Relaxed structures from a DFT study of Ni on Si's site at the Lomer edge dislocation in Si (Fd-3m)

They can include metastable forms and reference structures, such as a clean host or a free molecule. Learned potentials proposed many of the starting structures, and made any amorphous part.

The defect in the dipole's cell (NiSi559, charge -1, net moment 1 μB), relaxed in r2SCAN:
560
Lattice="19.118 -19.3038 -1.9265 19.1181 19.3038 1.9234 0 0 15.3992" pbc="T T T"
Si 19.195 -17.246 -0.002
Si 21.212 -15.863 -0.002
Si 17.384 -15.84 -0.002
Si 15.894 -11.675 -0.002
Si 19.628 -11.733 -0.002
Si 23.468 -11.726 -0.002
Si 12.122 -11.561 -0.002
Si 25.448 -10.36 -0.002
Si 14.045 -10.294 -0.001
Si 17.783 -10.311 -0.002
Si 21.551 -10.336 -0.002
Si 8.273 -6.476 -0.001
Si 12.114 -6.476 -0.001
Si 15.83 -6.304 -0.001
Si 19.545 -6.169 -0.002
Si 23.407 -6.143 -0.002
Si 27.357 -6.021 -0.002
Si 31.279 -6.037 -0.002
Si 10.194 -5.24 -0.001
Si 6.491 -5.025 0
Si 13.897 -5.024 -0.001
Si 17.583 -4.806 -0.002
Si 21.41 -4.772 -0.002
Si 25.299 -4.715 -0.002
Si 33.341 -4.739 -0.002
Si 29.33 -4.57 -0.002
Si 9.005 -1.244 -0.001
Si 11.387 -1.245 0
Si 5.41 -0.765 0
Si 14.984 -0.76 -0.001
Si 1.54 -0.708 0
Si 18.874 -0.68 -0.001
Si 35.904 -0.665 -0.003
Si 26.616 -0.619 -0.002
Si 31.96 -0.546 -0.003
Si 22.876 -0.412 -0.002
Si 23.992 1.984 1.787
Si 18.847 -18.591 1.924
Si 17.576 -14.482 1.923
Si 21.392 -14.491 1.923
Si 19.528 -13.102 1.923
Si 23.393 -13.129 1.922
Si 15.821 -12.99 1.923
Si 10.189 -9.022 1.922
Si 14.049 -9.009 1.923
Si 17.788 -8.971 1.922
Si 21.555 -8.942 1.921
Si 25.45 -8.922 1.922
Si 29.312 -8.921 1.923
Si 8.26 -7.752 1.924
Si 12.12 -7.753 1.924
Si 15.893 -7.619 1.923
Si 23.472 -7.553 1.92
Si 19.633 -7.544 1.919
Si 27.379 -7.473 1.921
Si 10.195 -3.994 1.924
Si 6.585 -3.723 1.925
Si 13.808 -3.722 1.925
Si 17.402 -3.445 1.92
Si 21.261 -3.361 1.894
Si 25.195 -3.31 1.921
Si 33.47 -3.341 1.923
Si 29.338 -3.125 1.938
Si 8.507 -2.478 1.924
Si 11.884 -2.479 1.925
Si 4.987 -2.1 1.925
Si 15.405 -2.096 1.923
Si 19.21 -2.032 1.916
Si 35.573 -2.02 1.922
Si 23.12 -1.923 1.88
Si 27.124 -1.906 1.904
Si 31.575 -1.9 1.923
Si 7.936 1.897 1.924
Si 12.444 1.897 1.924
Si 3.935 2.024 1.925
Si 16.441 2.028 1.924
Si 20.289 2.082 1.923
Si 34.514 2.101 1.921
Si 27.605 2.444 1.894
Si 30.989 2.475 1.916
Si 10.19 3.113 1.924
Si 6.041 3.346 1.924
Si 14.336 3.345 1.924
Si 18.274 3.449 1.928
Si 22.114 3.468 1.933
Si 25.631 3.612 1.875
Si 32.912 3.72 1.922
Si 29.284 3.973 1.916
Si 8.255 7.49 1.924
Si 12.128 7.487 1.924
Si 16.033 7.573 1.925
Si 19.873 7.564 1.924
Si 23.61 7.612 1.92
Si 27.37 7.727 1.919
Si 10.193 8.932 1.924
Si 14.056 8.937 1.925
Si 17.953 8.958 1.925
Si 21.723 8.978 1.923
Si 25.452 9.001 1.922
Si 29.301 8.998 1.922
Si 23.682 12.991 1.923
Si 16.113 13.138 1.924
Si 19.977 13.107 1.924
Si 18.115 14.497 1.924
Si 21.93 14.486 1.924
Si 19.196 -17.246 3.848
Si 21.213 -15.863 3.848
Si 17.386 -15.839 3.848
Si 15.893 -11.675 3.848
Si 19.628 -11.733 3.847
Si 23.468 -11.725 3.847
Si 12.12 -11.563 3.845
Si 25.447 -10.36 3.846
Si 14.043 -10.295 3.847
Si 17.783 -10.311 3.846
Si 21.55 -10.336 3.846
Si 8.274 -6.478 3.849
Si 15.831 -6.304 3.847
Si 19.55 -6.162 3.834
Si 23.403 -6.147 3.843
Si 27.355 -6.026 3.847
Si 10.193 -5.241 3.849
Si 6.491 -5.026 3.85
Si 13.896 -5.027 3.849
Si 17.583 -4.805 3.844
Si 21.417 -4.759 3.824
Si 25.295 -4.723 3.839
Si 33.341 -4.739 3.848
Si 9.002 -1.244 3.849
Si 11.385 -1.245 3.849
Si 5.41 -0.765 3.85
Si 14.977 -0.763 3.848
Si 1.539 -0.708 3.85
Si 18.852 -0.698 3.847
Si 22.731 -0.654 3.849
Si 35.902 -0.664 3.847
Si 26.661 -0.55 3.818
Si 31.959 -0.542 3.845
Si 7.544 0.545 3.849
Si 12.84 0.546 3.849
Si 3.603 0.669 3.85
Si 16.782 0.673 3.847
Si 20.659 0.724 3.839
Si 24.526 0.79 3.802
Si 34.093 0.768 3.847
Si 28.113 1.242 3.839
Si 30.496 1.244 3.844
Si 10.19 4.575 3.849
Si 6.167 4.745 3.849
Si 14.213 4.743 3.85
Si 25.58 4.958 3.805
Si 33.011 5.024 3.845
Si 29.301 5.224 3.838
Si 8.229 6.041 3.849
Si 12.152 6.038 3.85
Si 23.681 6.292 3.841
Si 27.361 6.429 3.828
Si 31.221 6.465 3.843
Si 17.954 10.348 3.85
Si 21.724 10.316 3.847
Si 25.455 10.287 3.846
Si 16.038 11.736 3.85
Si 19.88 11.739 3.849
Si 23.613 11.677 3.848
Si 22.119 15.842 3.849
Si 18.295 15.868 3.849
Si 20.311 17.251 3.848
Si 12.112 -6.479 3.851
Si 31.282 -6.042 3.854
Si 29.331 -4.582 3.852
Si 18.101 4.815 3.852
Si 21.911 4.821 3.851
Si 16.103 6.172 3.851
Si 19.967 6.202 3.853
Si 14.058 10.37 3.85
Si 12.135 11.821 3.85
Si 18.847 -18.591 5.773
Si 17.578 -14.481 5.773
Si 21.393 -14.49 5.773
Si 19.529 -13.1 5.773
Si 23.394 -13.129 5.772
Si 15.825 -12.987 5.775
Si 10.181 -9.036 5.774
Si 14.047 -9.011 5.773
Si 17.79 -8.968 5.768
Si 21.553 -8.943 5.77
Si 25.448 -8.923 5.771
Si 29.312 -8.922 5.773
Si 8.261 -7.754 5.774
Si 12.114 -7.762 5.773
Si 15.891 -7.619 5.772
Si 23.469 -7.554 5.769
Si 19.635 -7.539 5.763
Si 27.376 -7.474 5.771
Si 10.193 -3.994 5.774
Si 6.583 -3.724 5.774
Si 13.804 -3.723 5.774
Si 17.391 -3.453 5.772
Si 21.22 -3.422 5.77
Si 25.166 -3.334 5.769
Si 33.462 -3.339 5.772
Si 29.312 -3.108 5.769
Si 8.504 -2.478 5.774
Si 11.882 -2.48 5.774
Si 4.986 -2.1 5.775
Si 15.4 -2.098 5.773
Si 19.199 -2.044 5.771
Si 23.06 -2.009 5.771
Si 35.569 -2.019 5.772
Si 27.055 -1.881 5.76
Si 31.567 -1.892 5.771
Si 7.936 1.897 5.774
Si 12.447 1.896 5.774
Si 3.936 2.024 5.774
Si 16.449 2.024 5.773
Si 20.308 2.057 5.771
Si 24.102 2.09 5.76
Si 34.518 2.102 5.771
Si 27.618 2.473 5.767
Si 30.997 2.476 5.77
Si 10.191 3.113 5.774
Si 6.041 3.346 5.774
Si 14.341 3.344 5.774
Si 18.29 3.44 5.773
Si 22.119 3.461 5.77
Si 25.693 3.715 5.768
Si 32.919 3.724 5.772
Si 29.306 3.989 5.77
Si 8.255 7.49 5.774
Si 12.128 7.487 5.774
Si 16.034 7.573 5.776
Si 19.874 7.565 5.776
Si 23.615 7.61 5.767
Si 27.365 7.716 5.757
Si 10.193 8.932 5.774
Si 14.056 8.937 5.776
Si 17.952 8.959 5.776
Si 21.726 8.976 5.771
Si 25.455 9 5.77
Si 29.297 8.991 5.765
Si 23.682 12.989 5.773
Si 16.112 13.138 5.775
Si 19.978 13.106 5.774
Si 18.115 14.497 5.774
Si 21.93 14.485 5.774
Si 19.196 -17.246 7.698
Si 21.213 -15.862 7.698
Si 17.387 -15.839 7.698
Si 15.897 -11.67 7.699
Si 19.628 -11.731 7.698
Si 23.467 -11.724 7.697
Si 12.122 -11.562 7.702
Si 25.446 -10.359 7.697
Si 14.045 -10.293 7.7
Si 17.788 -10.302 7.698
Si 21.55 -10.334 7.697
Si 8.272 -6.478 7.699
Si 12.11 -6.48 7.697
Si 15.826 -6.307 7.698
Si 19.534 -6.184 7.698
Si 23.398 -6.155 7.697
Si 27.351 -6.027 7.697
Si 31.274 -6.032 7.697
Si 10.192 -5.241 7.699
Si 6.49 -5.026 7.699
Si 13.893 -5.028 7.697
Si 17.578 -4.81 7.698
Si 21.397 -4.795 7.697
Si 25.29 -4.728 7.697
Si 33.337 -4.737 7.697
Si 29.314 -4.564 7.697
Si 9.002 -1.245 7.699
Si 11.384 -1.245 7.699
Si 5.409 -0.765 7.699
Si 14.976 -0.764 7.698
Si 1.538 -0.708 7.699
Si 18.85 -0.704 7.698
Si 22.725 -0.661 7.698
Si 35.902 -0.664 7.697
Si 26.664 -0.545 7.697
Si 31.958 -0.542 7.697
Si 7.544 0.545 7.699
Si 12.84 0.545 7.699
Si 3.602 0.669 7.699
Si 16.783 0.67 7.698
Si 20.659 0.717 7.698
Si 24.531 0.77 7.698
Si 34.093 0.769 7.697
Si 28.116 1.247 7.697
Si 30.499 1.247 7.698
Si 10.191 4.575 7.699
Si 6.167 4.746 7.699
Si 14.216 4.742 7.699
Si 18.11 4.808 7.698
Si 21.927 4.812 7.698
Si 25.604 5.013 7.698
Si 33.015 5.026 7.698
Si 29.308 5.232 7.698
Si 8.229 6.041 7.699
Si 12.154 6.038 7.699
Si 16.109 6.168 7.699
Si 19.976 6.195 7.698
Si 23.68 6.305 7.698
Si 27.385 6.463 7.698
Si 31.228 6.47 7.697
Si 21.727 10.311 7.698
Si 25.458 10.283 7.698
Si 14.058 10.369 7.702
Si 17.953 10.35 7.699
Si 16.037 11.737 7.7
Si 19.883 11.736 7.699
Si 23.615 11.674 7.698
Si 12.136 11.819 7.703
Si 22.117 15.843 7.698
Si 18.291 15.869 7.699
Si 20.308 17.251 7.698
Si 18.848 -18.591 9.623
Si 17.576 -14.481 9.623
Si 21.392 -14.491 9.623
Si 19.528 -13.101 9.623
Si 23.393 -13.129 9.622
Si 15.823 -12.987 9.623
Si 10.189 -9.022 9.626
Si 14.05 -9.008 9.625
Si 17.791 -8.968 9.629
Si 21.553 -8.943 9.624
Si 25.448 -8.923 9.623
Si 29.312 -8.922 9.621
Si 8.26 -7.752 9.625
Si 12.121 -7.752 9.625
Si 15.894 -7.617 9.625
Si 23.469 -7.554 9.626
Si 19.636 -7.539 9.632
Si 27.377 -7.474 9.623
Si 10.193 -3.994 9.624
Si 6.583 -3.724 9.624
Si 13.804 -3.724 9.623
Si 17.391 -3.453 9.624
Si 21.22 -3.423 9.624
Si 25.166 -3.334 9.625
Si 33.462 -3.339 9.623
Si 29.312 -3.108 9.626
Si 8.505 -2.479 9.623
Si 11.882 -2.48 9.624
Si 4.986 -2.1 9.624
Si 15.399 -2.098 9.623
Si 19.199 -2.044 9.625
Si 23.06 -2.009 9.624
Si 35.569 -2.019 9.622
Si 27.055 -1.882 9.634
Si 31.567 -1.892 9.623
Si 7.936 1.897 9.624
Si 12.447 1.896 9.624
Si 3.936 2.024 9.624
Si 16.449 2.024 9.623
Si 20.308 2.057 9.625
Si 24.102 2.09 9.636
Si 34.518 2.102 9.622
Si 27.618 2.473 9.628
Si 30.997 2.476 9.626
Si 10.191 3.113 9.624
Si 6.041 3.346 9.624
Si 14.341 3.344 9.624
Si 18.29 3.44 9.624
Si 22.119 3.461 9.626
Si 25.693 3.715 9.628
Si 32.918 3.724 9.623
Si 29.306 3.989 9.625
Si 8.254 7.49 9.624
Si 12.128 7.486 9.624
Si 16.035 7.57 9.622
Si 19.874 7.565 9.621
Si 23.615 7.61 9.629
Si 27.365 7.716 9.639
Si 10.192 8.931 9.624
Si 14.058 8.933 9.623
Si 17.953 8.959 9.622
Si 21.727 8.976 9.625
Si 25.456 9 9.625
Si 29.298 8.992 9.63
Si 23.681 12.989 9.622
Si 16.11 13.139 9.624
Si 19.977 13.106 9.623
Si 18.113 14.497 9.623
Si 21.929 14.485 9.623
Si 19.195 -17.246 11.548
Si 21.212 -15.863 11.547
Si 17.384 -15.84 11.548
Si 15.894 -11.675 11.549
Si 19.628 -11.732 11.548
Si 23.468 -11.725 11.547
Si 25.447 -10.36 11.548
Si 14.045 -10.294 11.549
Si 17.783 -10.31 11.55
Si 21.551 -10.336 11.549
Si 8.274 -6.476 11.55
Si 12.114 -6.475 11.549
Si 27.356 -6.026 11.548
Si 31.283 -6.043 11.54
Si 10.194 -5.24 11.549
Si 6.491 -5.025 11.549
Si 13.898 -5.024 11.55
Si 33.341 -4.74 11.546
Si 29.331 -4.582 11.542
Si 9.002 -1.245 11.548
Si 11.385 -1.245 11.549
Si 5.41 -0.765 11.549
Si 14.977 -0.763 11.548
Si 1.539 -0.708 11.549
Si 18.852 -0.698 11.55
Si 22.731 -0.654 11.547
Si 35.902 -0.664 11.547
Si 31.959 -0.542 11.549
Si 7.544 0.545 11.549
Si 12.84 0.546 11.549
Si 3.603 0.669 11.549
Si 16.782 0.672 11.549
Si 34.093 0.768 11.547
Si 10.19 4.575 11.549
Si 6.166 4.746 11.549
Si 14.213 4.743 11.548
Si 18.102 4.814 11.545
Si 21.912 4.821 11.546
Si 33.013 5.026 11.548
Si 8.228 6.041 11.549
Si 12.152 6.038 11.548
Si 16.104 6.171 11.547
Si 19.967 6.201 11.544
Si 17.954 10.348 11.548
Si 21.724 10.315 11.548
Si 25.456 10.287 11.549
Si 14.059 10.368 11.545
Si 16.038 11.735 11.547
Si 19.88 11.739 11.548
Si 23.614 11.677 11.548
Si 12.136 11.818 11.544
Si 22.117 15.842 11.548
Si 18.291 15.869 11.548
Si 20.309 17.251 11.548
Si 12.122 -11.561 11.55
Si 15.832 -6.303 11.55
Si 19.551 -6.161 11.561
Si 23.403 -6.147 11.551
Si 17.583 -4.804 11.552
Si 21.417 -4.759 11.571
Si 25.295 -4.723 11.556
Si 26.662 -0.551 11.577
Si 20.659 0.724 11.556
Si 24.526 0.79 11.594
Si 28.113 1.241 11.555
Si 30.496 1.244 11.552
Si 25.581 4.958 11.591
Si 29.302 5.225 11.557
Si 23.681 6.292 11.555
Si 27.362 6.429 11.567
Si 31.222 6.465 11.55
Si 18.848 -18.592 13.473
Si 17.576 -14.482 13.473
Si 21.392 -14.491 13.472
Si 19.528 -13.102 13.473
Si 23.393 -13.13 13.472
Si 15.822 -12.99 13.473
Si 10.188 -9.022 13.474
Si 14.049 -9.008 13.473
Si 17.789 -8.971 13.474
Si 21.555 -8.942 13.473
Si 25.45 -8.922 13.473
Si 29.312 -8.921 13.472
Si 8.26 -7.752 13.474
Si 12.12 -7.753 13.474
Si 15.893 -7.618 13.474
Si 23.472 -7.553 13.475
Si 19.634 -7.544 13.476
Si 27.379 -7.473 13.474
Si 10.195 -3.993 13.474
Si 6.585 -3.723 13.474
Si 13.809 -3.72 13.474
Si 17.402 -3.445 13.476
Si 21.261 -3.361 13.501
Si 25.195 -3.31 13.473
Si 33.47 -3.341 13.471
Si 29.338 -3.125 13.457
Si 8.507 -2.478 13.474
Si 11.885 -2.478 13.474
Si 4.987 -2.099 13.474
Si 15.406 -2.095 13.474
Si 19.21 -2.031 13.48
Si 35.573 -2.02 13.471
Si 23.12 -1.923 13.516
Si 27.124 -1.906 13.491
Si 31.576 -1.9 13.471
Si 7.936 1.897 13.474
Si 12.444 1.896 13.474
Si 3.935 2.024 13.474
Si 16.441 2.027 13.473
Si 20.289 2.082 13.473
Si 34.514 2.101 13.472
Si 27.605 2.444 13.5
Si 30.99 2.475 13.479
Si 10.189 3.113 13.474
Si 6.041 3.346 13.473
Si 14.336 3.345 13.474
Si 18.275 3.449 13.47
Si 22.114 3.467 13.463
Si 25.631 3.613 13.522
Si 32.913 3.721 13.472
Si 29.284 3.973 13.479
Si 8.255 7.49 13.474
Si 12.128 7.487 13.473
Si 16.033 7.572 13.473
Si 19.873 7.564 13.473
Si 23.61 7.612 13.476
Si 27.369 7.727 13.477
Si 10.193 8.932 13.474
Si 14.056 8.937 13.473
Si 17.952 8.958 13.473
Si 21.723 8.978 13.473
Si 25.452 9.001 13.474
Si 29.301 8.998 13.473
Si 23.682 12.991 13.473
Si 16.113 13.137 13.473
Si 19.977 13.107 13.473
Si 18.115 14.497 13.473
Si 21.929 14.485 13.473
Si 23.993 1.984 13.609
Si 7.545 0.545 15.399
Si 12.843 0.547 15.398
Si 3.603 0.669 15.399
Si 16.791 0.678 15.398
Si 20.681 0.756 15.398
Ni 24.7 0.778 15.398
Si 34.093 0.764 15.396
Si 28.098 1.164 15.397
Si 30.489 1.232 15.397
Si 10.19 4.576 15.398
Si 6.167 4.745 15.398
Si 14.212 4.744 15.399
Si 18.101 4.815 15.398
Si 21.911 4.812 15.398
Si 25.59 4.985 15.398
Si 33.012 5.023 15.397
Si 29.303 5.228 15.397
Si 8.229 6.041 15.399
Si 12.152 6.039 15.398
Si 16.103 6.172 15.399
Si 19.97 6.198 15.398
Si 23.674 6.294 15.397
Si 27.371 6.445 15.398
Si 31.224 6.466 15.397
Si 17.954 10.348 15.398
Si 21.724 10.315 15.398
Si 25.455 10.287 15.398
Si 14.058 10.37 15.398
Si 16.038 11.736 15.398
Si 19.88 11.739 15.398
Si 23.613 11.677 15.398
Si 12.135 11.821 15.398
Si 22.119 15.843 15.398
Si 18.295 15.868 15.398
Si 20.311 17.251 15.398
